Relaxed surfaces of YSr2Zn3PtK (P3m1)

Miller indices refer to the conventional cell with roughly a = 4.4 Å, c = 15.2 Å. A slab's termination, or an adsorbate's site, needn't be the most stable one. Unless it was free, the lattice is the bulk crystal's, which may come from another functional.

A (0001) slab (1 K, 1 Pt, 2 Sr, 1 Y and 3 Zn atoms), relaxed in r2SCAN+rVV10 with the first 4 atoms held:
8
Lattice="4.437 0 0 -2.2185 3.8426 0 0 0 26.9285" pbc="T T F"
Y 0 0 11.424
Zn 2.219 1.281 13.145
Zn 0 2.562 13.082
Sr 0 0 15.219
Sr 0 0 7.823
Zn 2.219 1.281 9.803
Pt 0 2.562 9.772
K 2.219 1.281 19.005

A (11-24) slab (6 K, 6 Pt, 12 Sr, 6 Y and 18 Zn atoms), relaxed in r2SCAN+rVV10 with the first 20 atoms held:
48
Lattice="7.6852 0 0 0 17.6943 0 0 0 28.9389" pbc="T T F"
Zn 1.281 13.631 12.39
Zn 6.404 13.577 12.358
Zn 5.123 9.624 12.631
Pt 2.562 9.654 12.649
Y 0 11.03 13.446
Sr 3.843 15.426 13.43
K 5.123 2.244 13.482
Sr 3.843 6.765 13.538
Zn 2.562 12.464 14.278
Zn 5.123 12.519 14.309
Zn 1.281 8.511 14.551
Pt 6.404 8.541 14.568
Sr 0 14.313 15.35
K 1.281 1.131 15.401
Y 3.843 9.918 15.366
Sr 0 5.652 15.457
Zn 1.281 11.406 16.229
Zn 6.404 11.351 16.197
Pt 2.562 7.429 16.487
Zn 5.123 7.399 16.47
Sr 0.03 10.177 7.874
Zn 5.003 12.251 8.879
Pt 2.5 11.927 9.071
Sr 3.825 9.079 9.675
Y 0.054 13.183 9.74
Zn 2.668 14.463 10.307
Zn 5.14 14.564 10.367
Pt 6.333 10.766 10.594
Zn 1.213 10.614 10.737
K 1.341 3.559 11.166
Sr 0.056 16.437 11.4
Sr 7.636 7.868 11.638
Y 3.794 12.061 11.634
Y 7.672 8.845 17.171
Sr 3.933 4.616 17.324
Sr 3.851 13.221 17.311
K 5.084 17.677 17.392
Zn 2.558 10.223 18.118
Zn 5.126 10.33 18.175
Pt 6.438 6.613 18.407
Zn 1.266 6.457 18.583
Y 3.908 7.75 19.09
Sr 0.023 11.958 19.287
K 1.179 16.419 19.356
Zn 6.503 8.885 19.93
Zn 1.3 8.906 19.969
Sr 3.86 10.694 21.094
K 4.942 14.993 21.402

A (11-24) slab (9 K, 9 Pt, 18 Sr, 9 Y and 27 Zn atoms), relaxed in r2SCAN+rVV10 with the first 20 atoms held:
72
Lattice="7.6852 0 0 0 17.6943 0 0 0 34.6969" pbc="T T F"
Sr 0 14.313 15.35
K 1.281 1.131 15.401
Y 3.843 9.918 15.366
Sr 0 5.652 15.457
Zn 1.281 11.406 16.229
Zn 6.404 11.351 16.197
Pt 2.562 7.429 16.487
Zn 5.123 7.399 16.47
K 5.123 0.018 17.32
Y 0 8.805 17.285
Sr 3.843 13.201 17.269
Sr 3.843 4.539 17.377
Zn 2.562 10.239 18.116
Zn 5.123 10.293 18.148
Zn 1.281 6.286 18.389
Pt 6.404 6.316 18.407
Y 3.843 7.692 19.204
Sr 0 12.088 19.188
K 1.281 16.6 19.24
Sr 0 3.427 19.296
Sr 0.049 10.107 7.845
Zn 5.005 12.128 8.975
Pt 2.504 11.814 9.148
Sr 3.848 8.928 9.658
Y 0.059 13.001 9.903
Zn 2.68 14.327 10.318
Zn 5.145 14.441 10.363
Pt 6.348 10.584 10.598
Zn 1.227 10.381 10.72
K 1.499 3.47 11.059
Sr 0.053 16.392 11.282
Sr 7.641 7.686 11.655
Y 3.755 11.904 11.728
Zn 6.382 13.605 12.447
Zn 1.278 13.684 12.493
Pt 2.571 9.424 12.624
Zn 5.131 9.434 12.588
K 5.247 2.308 13.224
Sr 3.85 15.473 13.249
Y 7.659 10.94 13.401
Sr 3.812 6.671 13.598
Zn 2.543 12.563 14.373
Zn 5.12 12.56 14.362
Zn 1.27 8.476 14.568
Pt 6.41 8.491 14.554
Zn 1.276 9.232 20.085
Zn 6.417 9.168 20.05
Pt 2.591 5.156 20.237
Zn 5.159 5.115 20.264
Y 0.009 6.576 21.12
Sr 3.851 11.064 21.108
K 5.145 15.515 21.202
Sr 3.921 2.285 21.343
Zn 2.564 8.228 22.023
Zn 5.135 8.224 22.025
Zn 1.289 3.993 22.064
Pt 6.405 4.059 22.284
Y 3.792 5.607 22.835
Sr 0.006 9.998 23.085
Sr 0.111 1.299 23.185
K 1.253 14.408 23.163
Zn 6.407 7.039 23.875
Zn 1.3 7.156 23.94
Pt 2.581 3.356 24.09
Zn 5.081 3.313 24.414
Y 0.114 4.567 24.724
Sr 3.881 8.712 25.092
K 5.016 13.166 25.165
Zn 2.713 5.628 25.645
Zn 5.183 5.69 25.687
Sr 0.056 7.411 26.873
K 1.086 11.727 27.194

A (11-20) slab (5 K, 5 Pt, 10 Sr, 5 Y and 15 Zn atoms), relaxed in r2SCAN+rVV10 with the first 8 atoms held:
40
Lattice="7.6852 0 0 0 15.3082 0 0 0 24.4341" pbc="T T F"
Y 3.843 0.014 12.217
Zn 1.281 1.734 12.217
Zn 6.404 1.671 12.217
Sr 3.843 3.808 12.217
K 1.281 7.738 12.217
Sr 3.843 11.677 12.217
Zn 1.281 13.696 12.217
Pt 6.404 13.731 12.217
K 1.003 7.731 7.411
Zn 6.525 1.452 7.75
Sr 3.899 3.666 7.697
Zn 1.214 14.076 7.663
Zn 1.315 1.547 7.767
Sr 3.92 11.758 7.834
Y 3.927 0.053 7.968
Pt 6.385 13.967 7.967
Sr 0.03 3.796 9.87
K 4.941 7.713 9.86
Sr 0.05 11.722 9.908
Pt 2.538 13.739 9.922
Zn 2.576 1.71 10.003
Zn 5.134 1.837 10.006
Y 7.649 0.014 10.123
Zn 5.1 13.618 10.066
Y 7.649 0.014 14.311
Zn 2.576 1.71 14.431
Zn 5.134 1.837 14.428
Zn 5.1 13.618 14.368
Sr 0.05 11.722 14.526
Pt 2.538 13.739 14.512
Sr 0.03 3.796 14.564
K 4.941 7.713 14.574
Y 3.927 0.053 16.466
Pt 6.385 13.967 16.467
Sr 3.92 11.758 16.6
Zn 1.315 1.547 16.667
Zn 6.525 1.452 16.684
Sr 3.899 3.666 16.737
Zn 1.214 14.076 16.771
K 1.003 7.731 17.023

A (11-24) slab (6 K, 6 Pt, 12 Sr, 6 Y and 18 Zn atoms), relaxed in r2SCAN+rVV10 with the first 20 atoms held:
48
Lattice="7.6852 0 0 0 17.6943 0 0 0 28.8877" pbc="T T F"
Zn 1.281 13.631 12.39
Zn 6.404 13.577 12.358
Zn 5.123 9.624 12.631
Pt 2.562 9.654 12.649
Y 0 11.03 13.446
Sr 3.843 15.426 13.43
K 5.123 2.244 13.482
Sr 3.843 6.765 13.538
Zn 2.562 12.464 14.278
Zn 5.123 12.519 14.309
Zn 1.281 8.511 14.551
Pt 6.404 8.541 14.568
Sr 0 14.313 15.35
K 1.281 1.131 15.401
Y 3.843 9.918 15.366
Sr 0 5.652 15.457
Zn 1.281 11.406 16.229
Zn 6.404 11.351 16.197
Pt 2.562 7.429 16.487
Zn 5.123 7.399 16.47
Sr 7.658 10.097 7.924
Zn 5.001 12.225 8.854
Pt 2.496 11.937 9.073
K 5.248 4.863 9.163
Sr 3.823 9.072 9.682
Y 0.043 13.184 9.719
Zn 2.66 14.457 10.297
Zn 5.137 14.566 10.368
Pt 6.334 10.807 10.632
Zn 1.214 10.628 10.743
K 1.367 3.484 11.408
Sr 0.051 16.443 11.385
Sr 7.641 7.853 11.625
Y 3.795 12.066 11.625
Y 7.671 8.844 17.177
Sr 3.937 4.625 17.349
Sr 3.842 13.234 17.287
K 5.163 17.652 17.408
Zn 2.544 10.257 18.12
Zn 5.113 10.365 18.18
Pt 6.42 6.644 18.431
Zn 1.251 6.453 18.577
Y 3.878 7.784 19.087
Sr 7.678 11.987 19.238
K 1.32 16.252 19.592
Zn 6.473 8.944 19.929
Zn 1.268 8.97 19.97
Sr 3.813 10.797 21.046

A (0001) slab (1 K, 1 Pt, 2 Sr, 1 Y and 3 Zn atoms), relaxed in r2SCAN+rVV10 with the first 4 atoms held:
8
Lattice="4.437 0 0 -2.2185 3.8426 0 0 0 26.9391" pbc="T T F"
Sr 0 0 11.72
Zn 2.219 1.281 13.739
Pt 0 2.562 13.773
Y 0 0 15.364
K 2.219 1.281 7.934
Zn 2.219 1.281 17.112
Zn 0 2.562 17.056
Sr 0 0 19.152

A (11-23) slab (6 K, 6 Pt, 12 Sr, 6 Y and 18 Zn atoms), relaxed in r2SCAN+rVV10 with the first 18 atoms held:
48
Lattice="7.6852 0 0 3.8426 16.6924 0 0 0 28.6989" pbc="T T F"
K 1.281 4.442 12.313
Pt 2.562 10.823 12.668
Zn 5.123 10.791 12.654
Sr 3.843 16.647 12.781
Y 7.685 12.282 13.302
Sr 3.843 8.055 13.884
Zn 10.247 13.802 13.963
Zn 5.123 13.86 13.988
K 5.123 3.558 14.347
Pt 6.404 9.939 14.702
Zn 8.966 9.907 14.689
Sr 7.685 15.762 14.815
Y 3.843 11.398 15.337
Sr 7.685 7.171 15.918
Zn 6.404 12.917 15.997
Zn 8.966 12.975 16.023
K 1.281 2.673 16.382
Zn 5.123 9.022 16.723
Sr 7.663 10.771 7.903
Zn 5 12.988 8.631
Pt 10.176 12.706 8.87
Y 7.733 14.009 9.415
Sr 3.834 9.915 9.782
Zn 10.342 15.358 9.806
K 5.186 5.512 9.867
Zn 5.131 15.458 9.851
Pt 6.332 11.732 10.527
Sr 3.884 0.762 10.646
Zn 8.899 11.55 10.658
Y 3.78 13.112 11.388
Sr 7.637 8.911 11.862
Zn 6.389 14.731 11.96
Zn 8.959 14.831 12.006
Pt 2.542 9.023 16.82
Sr 3.853 14.907 16.884
Y 7.674 10.534 17.265
Sr 3.923 6.356 17.908
Zn 10.241 12.029 18.039
Zn 5.126 12.129 18.074
K 5.083 1.684 18.495
Pt 6.416 8.473 18.755
Zn 8.923 8.325 18.979
Sr 7.705 13.899 18.978
Y 3.894 9.687 19.299
Zn 6.5 10.914 19.991
Zn 8.981 10.97 20.034
K 1.191 0.591 20.688
Sr 3.871 12.886 20.915

A (11-22) slab (5 K, 5 Pt, 10 Sr, 5 Y and 15 Zn atoms), relaxed in r2SCAN+rVV10 with the first 14 atoms held:
40
Lattice="7.6852 0 0 0 15.9383 0 0 0 26.1543" pbc="T T F"
Zn 6.404 15.69 11.387
Zn 1.281 15.751 11.404
Sr 3.843 1.805 11.982
Sr 0 9.98 12.042
Zn 5.123 11.92 12.604
Pt 2.562 11.953 12.613
K 1.281 5.579 13.076
Y 0 13.481 13.056
Zn 2.562 15.072 13.518
Zn 5.123 15.133 13.535
Sr 0 1.187 14.113
Sr 3.843 9.363 14.172
Zn 1.281 11.302 14.735
Pt 6.404 11.335 14.744
Sr 0.058 11.292 7.883
Zn 5.027 13.538 8.323
K 1.272 6.939 8.506
Pt 2.517 13.353 8.59
Y 0.058 14.712 8.935
Zn 2.664 0.16 9.181
Zn 5.136 0.268 9.237
Sr 0.063 2.314 9.79
Sr 3.849 10.672 9.861
Pt 6.361 12.616 10.393
Zn 1.236 12.483 10.527
K 5.103 6.21 10.788
Y 3.805 14.053 11.041
Y 3.834 12.883 15.072
K 5.045 4.958 15.305
Zn 6.409 14.475 15.655
Zn 1.286 14.564 15.678
Sr 0.111 8.821 16.252
Sr 3.847 0.509 16.353
Pt 2.576 11.036 16.814
Zn 5.09 10.905 17.001
Y 0.047 12.315 17.185
K 1.139 4.18 17.587
Zn 2.647 13.618 17.743
Zn 5.124 13.693 17.751
Sr 0.027 15.69 18.386

A (10-11) slab (3 K, 3 Pt, 6 Sr, 3 Y and 9 Zn atoms), relaxed in r2SCAN+rVV10 with the first 10 atoms held:
24
Lattice="4.437 0 0 2.2185 15.7831 0 0 0 26.8047" pbc="T T F"
Sr 2.219 10.39 11.507
Zn 2.219 0.122 11.571
Y 2.219 13.925 12.394
K 2.219 5.946 13.032
Pt 4.437 12.07 13.249
Sr 4.437 1.823 13.318
Zn 4.437 15.221 14.04
Zn 2.219 11.725 14.483
Sr 4.437 9.455 15.234
Zn 2.219 14.97 15.298
Sr 4.437 11.282 7.947
Y 4.437 14.774 8.822
K 4.437 6.899 9.13
Pt 2.219 13.004 9.453
Sr 2.219 2.698 9.678
Zn 4.437 0.39 10.254
Zn 4.437 12.661 10.775
Y 4.437 12.978 15.985
K 4.437 4.958 16.942
Pt 2.219 11.388 16.987
Sr 2.219 0.721 17.161
Zn 2.219 13.99 17.776
Zn 4.437 10.99 18.179
Zn 4.437 13.641 18.861

A (22-43) slab (10 K, 10 Pt, 20 Sr, 10 Y and 30 Zn atoms), relaxed in r2SCAN+rVV10 with the first 31 atoms held:
80
Lattice="7.6852 0 0 3.8426 31.3315 0 0 0 26.8958" pbc="T T F"
Sr 3.843 18.209 11.528
Zn 5.123 28.343 11.461
Pt 10.247 28.376 11.468
Y 7.685 29.931 11.806
Sr 7.685 10.468 12.116
Zn 6.404 0.219 12.158
Zn 1.281 0.28 12.171
K 8.966 22.049 12.363
Zn 5.123 12.441 12.545
Sr 3.843 2.308 12.612
Pt 2.562 12.475 12.552
Y 7.685 14.03 12.89
Zn 2.562 15.649 13.242
Sr 3.843 25.898 13.2
Zn 5.123 15.711 13.255
K 1.281 6.147 13.447
Pt 6.404 27.905 13.636
Zn 8.966 27.871 13.629
Sr 7.685 17.738 13.696
Y 3.843 29.46 13.974
Sr 3.843 9.997 14.284
Zn 6.404 31.079 14.326
Zn 8.966 31.141 14.339
K 5.123 21.577 14.531
Pt 6.404 12.004 14.72
Zn 8.966 11.97 14.713
Sr 7.685 1.836 14.78
Y 3.843 13.558 15.058
Zn 6.404 15.178 15.41
Zn 8.966 15.239 15.423
Sr 7.685 25.427 15.368
Sr 7.744 11.532 7.856
Zn 5.037 13.817 8.185
Pt 2.523 13.617 8.454
K 1.25 7.224 8.79
Y 7.762 15.001 8.754
Zn 2.674 16.417 8.865
Zn 5.144 16.512 8.908
Sr 3.943 26.931 8.954
Zn 8.928 29.087 9.225
Sr 7.742 18.584 9.313
Pt 6.402 29.059 9.468
K 4.983 22.53 9.824
Y 3.887 30.412 9.77
Zn 2.641 0.515 9.898
Sr 3.863 11.022 9.881
Zn 5.128 0.615 9.952
Pt 6.365 12.986 10.303
Sr 7.739 2.675 10.391
Zn 8.93 12.834 10.435
Y 3.794 14.479 10.85
Sr 7.705 26.431 10.99
K 5.088 6.62 11.128
Zn 6.408 16.163 11.101
Zn 8.969 16.28 11.131
K 5.032 5.678 15.716
Zn 5.091 27.315 15.703
Pt 10.215 27.392 15.865
Sr 3.849 17.203 15.978
Y 7.642 28.986 16.016
Sr 7.801 9.582 16.386
Zn 10.247 30.613 16.496
Zn 5.128 30.722 16.514
Pt 2.566 11.795 16.824
K 8.8 21.079 16.858
Zn 5.09 11.666 17.024
Sr 3.853 1.288 17.068
Y 7.722 13.133 17.097
Sr 3.919 24.977 17.465
Zn 2.641 14.462 17.608
Zn 5.133 14.588 17.605
Pt 6.376 27.195 17.824
K 1.126 5.019 18.05
Sr 7.743 16.63 18.055
Zn 8.887 27.188 18.117
Y 3.907 28.54 18.126
Zn 6.503 29.859 18.639
Zn 8.98 29.953 18.634
Sr 7.724 0.644 19.156
K 4.852 20.233 19.166

A (11-21) slab (5 K, 5 Pt, 10 Sr, 5 Y and 15 Zn atoms), relaxed in r2SCAN+rVV10 with the first 14 atoms held:
40
Lattice="7.6852 0 0 3.8426 15.4681 0 0 0 25.9744" pbc="T T F"
Y 7.685 14.527 11.063
Zn 6.404 0.699 11.301
Zn 1.281 0.761 11.31
Sr 3.843 2.815 11.608
K 8.966 6.703 12.171
Sr 3.843 10.602 12.736
Pt 6.404 12.634 13.031
Zn 8.966 12.6 13.026
Y 3.843 14.209 13.259
Zn 2.562 0.381 13.497
Zn 5.123 0.443 13.506
Sr 7.685 2.496 13.803
K 5.123 6.385 14.367
Sr 7.685 10.284 14.932
K 8.766 7.672 7.506
Sr 3.954 11.305 8.419
Zn 8.906 13.536 8.51
Pt 6.385 13.467 8.812
Zn 2.654 0.834 9.023
Y 3.9 14.863 9
Zn 5.141 0.944 9.068
Sr 7.747 3.029 9.363
K 5.009 6.977 9.812
Sr 7.727 10.985 10.465
Pt 10.229 12.992 10.75
Zn 5.11 12.89 10.876
Zn 5.09 12.204 15.129
Pt 10.213 12.278 15.285
Y 7.643 13.882 15.33
Zn 6.402 0.093 15.695
Zn 1.286 0.19 15.705
Sr 3.848 2.122 16.123
K 8.788 6.008 16.876
Sr 3.907 10.012 17.035
Pt 6.365 12.222 17.255
Zn 8.876 12.244 17.549
Y 3.897 13.593 17.459
Zn 6.497 14.94 17.88
Zn 8.974 15.042 17.867
Sr 7.727 1.622 18.256

A (11-21) slab (5 K, 5 Pt, 10 Sr, 5 Y and 15 Zn atoms), relaxed in r2SCAN+rVV10 with the first 14 atoms held:
40
Lattice="7.6852 0 0 3.8426 15.4681 0 0 0 25.9728" pbc="T T F"
Sr 7.685 3.133 11.043
K 5.123 7.021 11.606
Sr 7.685 10.92 12.171
Zn 5.123 12.918 12.461
Pt 10.247 12.953 12.466
Y 7.685 14.527 12.694
Zn 6.404 0.699 12.932
Zn 1.281 0.761 12.941
Sr 3.843 2.815 13.238
K 8.966 6.703 13.802
Sr 3.843 10.602 14.367
Pt 6.404 12.634 14.661
Zn 8.966 12.6 14.656
Y 3.843 14.209 14.889
Sr 7.748 11.681 7.842
Zn 5.036 13.982 8.017
Pt 10.209 13.799 8.299
Zn 6.517 1.152 8.512
Zn 1.302 1.25 8.545
Y 7.761 15.2 8.503
Sr 3.898 3.347 8.802
K 8.813 7.334 9.032
Sr 3.859 11.308 9.902
Pt 6.365 13.292 10.183
Zn 8.929 13.157 10.329
Y 3.796 14.829 10.63
Zn 2.566 1.063 10.76
Zn 5.128 1.179 10.781
Zn 2.579 0.414 15.139
Zn 5.132 0.501 15.15
Sr 7.703 2.453 15.559
K 4.965 6.392 16.165
Sr 7.796 10.338 16.494
Pt 10.25 12.582 16.775
Y 7.73 13.94 16.944
Zn 5.091 12.476 16.987
Zn 10.331 15.301 17.373
Zn 5.138 15.421 17.358
Sr 3.906 2.028 17.687
K 8.707 5.716 18.524

A (01-12) slab (3 K, 3 Pt, 6 Sr, 3 Y and 9 Zn atoms), relaxed in r2SCAN+rVV10 with the first 8 atoms held:
24
Lattice="4.437 0 0 0 17.129 0 0 0 25.4469" pbc="T T F"
Y 2.219 1.736 11.214
Zn 0 3.792 11.615
Zn 2.219 4.423 12.732
Sr 2.219 15.608 12.849
Sr 0 6.852 12.946
Pt 0 0.889 13.073
K 0 11.512 13.472
Zn 2.219 1.433 14.233
Y 0 0.123 7.946
Zn 2.219 2.079 8.275
Zn 0 2.744 9.284
Sr 2.219 5.147 9.519
Sr 0 13.98 9.499
Pt 2.219 16.311 9.524
K 2.219 9.699 9.849
Zn 0 16.853 10.8
Y 0 3.426 14.499
Zn 2.219 5.419 15.167
Zn 0 6.123 16.109
Pt 2.219 2.933 16.302
Sr 0 0.501 16.433
Sr 2.219 8.398 16.504
K 2.219 13.34 17.051
Zn 0 3.784 17.37

A (22-41) slab (10 K, 10 Pt, 20 Sr, 10 Y and 30 Zn atoms), relaxed in r2SCAN+rVV10 with the first 32 atoms held:
80
Lattice="7.6852 0 0 3.8426 30.6967 0 0 0 26.3388" pbc="T T F"
Sr 3.843 26.755 11.099
Pt 6.404 28.803 11.247
Zn 8.966 28.768 11.245
Y 3.843 30.39 11.362
Zn 2.562 1.346 11.482
Zn 5.123 1.409 11.487
Sr 7.685 3.478 11.637
K 5.123 7.397 11.921
Sr 7.685 11.326 12.205
Zn 5.123 13.34 12.351
Pt 2.562 13.374 12.354
Y 7.685 14.961 12.469
Zn 2.562 16.614 12.589
Zn 5.123 16.677 12.593
Sr 7.685 18.746 12.743
K 5.123 22.665 13.027
Sr 7.685 26.594 13.312
Zn 5.123 28.608 13.458
Pt 10.247 28.643 13.46
Y 7.685 30.229 13.575
Zn 1.281 1.248 13.7
Zn 6.404 1.185 13.695
Sr 3.843 3.318 13.849
K 1.281 7.236 14.133
Sr 3.843 11.166 14.418
Pt 6.404 13.214 14.567
Zn 8.966 13.179 14.564
Y 3.843 14.801 14.682
Zn 6.404 16.453 14.801
Zn 8.966 16.516 14.806
Sr 3.843 18.586 14.956
K 8.966 22.504 15.24
Sr 7.751 11.757 7.84
Zn 5.042 14.065 7.842
Pt 2.528 13.909 8.138
Zn 2.678 16.72 8.123
Zn 5.152 16.812 8.144
Y 7.765 15.315 8.246
Sr 7.731 18.935 8.227
K 4.832 23.043 8.229
Zn 5.077 29.125 8.947
Sr 7.781 26.968 8.979
Zn 6.473 1.306 9.196
Zn 1.274 1.446 9.246
Pt 10.24 29.199 9.171
K 1.14 7.512 9.347
Y 7.713 30.566 9.282
Sr 3.896 3.502 9.392
Sr 3.862 11.542 9.921
Pt 6.367 13.536 10.056
Zn 8.933 13.414 10.209
Y 3.797 15.112 10.386
Zn 6.411 16.82 10.389
Zn 8.975 16.946 10.4
Sr 3.869 18.91 10.394
K 8.77 22.787 10.642
Sr 3.899 26.475 15.629
Zn 8.944 28.366 15.595
Y 3.799 30.072 15.66
Pt 6.379 28.502 15.758
Zn 2.577 1.059 15.904
Zn 5.137 1.187 15.907
Sr 7.716 3.129 16.189
K 4.977 7.089 16.497
Sr 7.802 11.049 16.558
Pt 2.56 13.312 16.679
Y 7.715 14.671 16.765
Zn 5.083 13.197 16.889
Zn 5.117 16.22 17.029
Zn 2.63 16.086 17.056
Sr 7.732 18.287 17.176
K 4.991 22.282 17.721
Sr 7.752 26.356 17.68
Pt 10.229 28.559 17.716
Y 7.783 29.961 17.815
Zn 5.057 28.677 18.037
Zn 6.54 0.631 18.136
Zn 1.331 0.737 18.127
Sr 3.921 2.858 18.333
K 1.046 6.616 18.895

A (22-41) slab (10 K, 10 Pt, 20 Sr, 10 Y and 30 Zn atoms), relaxed in r2SCAN+rVV10 with the first 32 atoms held:
80
Lattice="7.6852 0 0 3.8426 30.6967 0 0 0 26.3396" pbc="T T F"
K 5.123 22.665 11.099
Sr 7.685 26.594 11.384
Zn 5.123 28.608 11.53
Pt 10.247 28.643 11.532
Y 7.685 30.229 11.647
Zn 1.281 1.248 11.772
Zn 6.404 1.185 11.767
Sr 3.843 3.318 11.921
K 1.281 7.236 12.205
Sr 3.843 11.166 12.49
Pt 6.404 13.214 12.639
Zn 8.966 13.179 12.636
Y 3.843 14.801 12.754
Zn 6.404 16.453 12.873
Zn 8.966 16.516 12.878
Sr 3.843 18.586 13.028
K 8.966 22.504 13.312
Sr 3.843 26.434 13.597
Zn 8.966 28.448 13.742
Pt 6.404 28.482 13.745
Y 3.843 30.069 13.86
Zn 2.562 1.025 13.98
Zn 5.123 1.088 13.984
Sr 7.685 3.157 14.134
K 5.123 7.076 14.418
Sr 7.685 11.005 14.703
Zn 5.123 13.019 14.849
Pt 2.562 13.054 14.851
Y 7.685 14.64 14.966
Zn 2.562 16.293 15.086
Zn 5.123 16.356 15.091
Sr 7.685 18.425 15.241
K 1.115 7.818 7.499
Sr 3.931 11.568 8.123
Zn 8.911 13.893 8.117
Pt 6.396 13.754 8.415
Zn 6.535 16.564 8.408
Zn 9.009 16.645 8.423
Y 3.942 15.153 8.519
Sr 3.904 18.777 8.532
K 8.834 22.862 8.601
Zn 8.919 28.962 9.231
Sr 3.941 26.802 9.273
Zn 2.63 1.14 9.481
Zn 5.119 1.274 9.53
Pt 6.397 29.043 9.456
Y 3.87 30.403 9.565
Sr 7.739 3.364 9.664
K 5.029 7.354 9.843
Sr 7.74 11.383 10.184
Pt 2.543 13.406 10.351
Zn 5.106 13.253 10.485
Y 7.646 14.949 10.667
Zn 2.576 16.639 10.669
Zn 5.14 16.777 10.684
Sr 7.724 18.737 10.681
K 4.93 22.318 15.688
Sr 7.73 26.293 15.902
Zn 5.097 28.195 15.877
Y 7.641 29.896 15.945
Pt 10.219 28.317 16.033
Zn 6.406 0.894 16.192
Zn 1.292 0.999 16.192
Sr 3.855 2.957 16.471
Sr 3.944 10.905 16.818
K 1.113 6.911 16.942
Pt 6.397 13.145 16.962
Y 3.869 14.51 17.051
Zn 8.919 13.034 17.171
Zn 6.469 15.925 17.339
Zn 8.955 16.061 17.312
Sr 3.884 18.119 17.476
Sr 3.902 26.18 17.97
Pt 6.376 28.381 17.997
K 8.674 22.103 18.091
Y 3.919 29.776 18.099
Zn 8.888 28.476 18.311
Zn 2.674 0.452 18.417
Zn 5.15 0.55 18.402
Sr 7.738 2.625 18.625

A (01-13) slab (4 K, 4 Pt, 8 Sr, 4 Y and 12 Zn atoms), relaxed in r2SCAN+rVV10 with the first 15 atoms held:
32
Lattice="4.437 0 0 -2.2185 19.1632 0 0 0 30.0758" pbc="T T F"
Sr 2.219 16.263 12.255
Zn 0 0.253 13.087
Y 2.219 2.322 13.132
Zn 0 4.417 13.159
K 0 12.345 13.602
Sr 0 7.665 13.919
Zn 2.219 5.238 14.144
Pt 0 1.822 15.113
Sr 0 18.574 15.325
Zn 2.219 2.565 16.157
Y 0 4.634 16.202
Zn 2.219 6.728 16.228
K 2.219 14.657 16.672
Sr 2.219 9.977 16.989
Zn 0 7.549 17.214
Sr 0 3.059 7.93
Zn 2.218 2.107 10.031
Y 0 0.093 10.227
K 2.219 9.846 10.391
Sr 2.219 5.376 10.866
Zn 0 2.949 11.08
Pt 0 18.591 11.979
Pt 2.219 4.021 18.256
Sr 0 1.668 18.362
Y 2.219 6.759 19.138
Zn 0.001 4.71 19.308
Zn 0 8.858 19.458
K 0 17.3 20.053
Zn 2.218 9.591 20.281
Pt 0.001 6.562 21.04
Sr 2.22 4.221 21.564
Zn 2.219 7.496 21.967
